Relaxed structures from a DFT study of gaseous MoClBr3; name: tribromochloromolybdenum

They can include metastable forms and fragments. An ion may have rearranged or come apart. Learned potentials proposed many of the starting structures.

The cation of MoClBr3 (3 Br, 1 Cl and 1 Mo atoms, charge +1, doublet), relaxed in ωB97X-D3(BJ):
5
pbc="F F F"
Mo -0.002 -0.04 -0.022
Cl 0.499 -2.008 -0.746
Br -2.246 0.221 0.374
Br 0.604 1.562 -1.545
Br 1.145 0.265 1.939

The anion of MoClBr3 (3 Br, 1 Cl and 1 Mo atoms, charge -1, quartet), relaxed in ωB97X-D3(BJ):
5
pbc="F F F"
Mo 0.156 0.121 0.025
Cl 0.61 -1.977 -0.784
Br -2.222 0.477 0.437
Br 0.48 1.468 -2.061
Br 0.976 -0.089 2.382
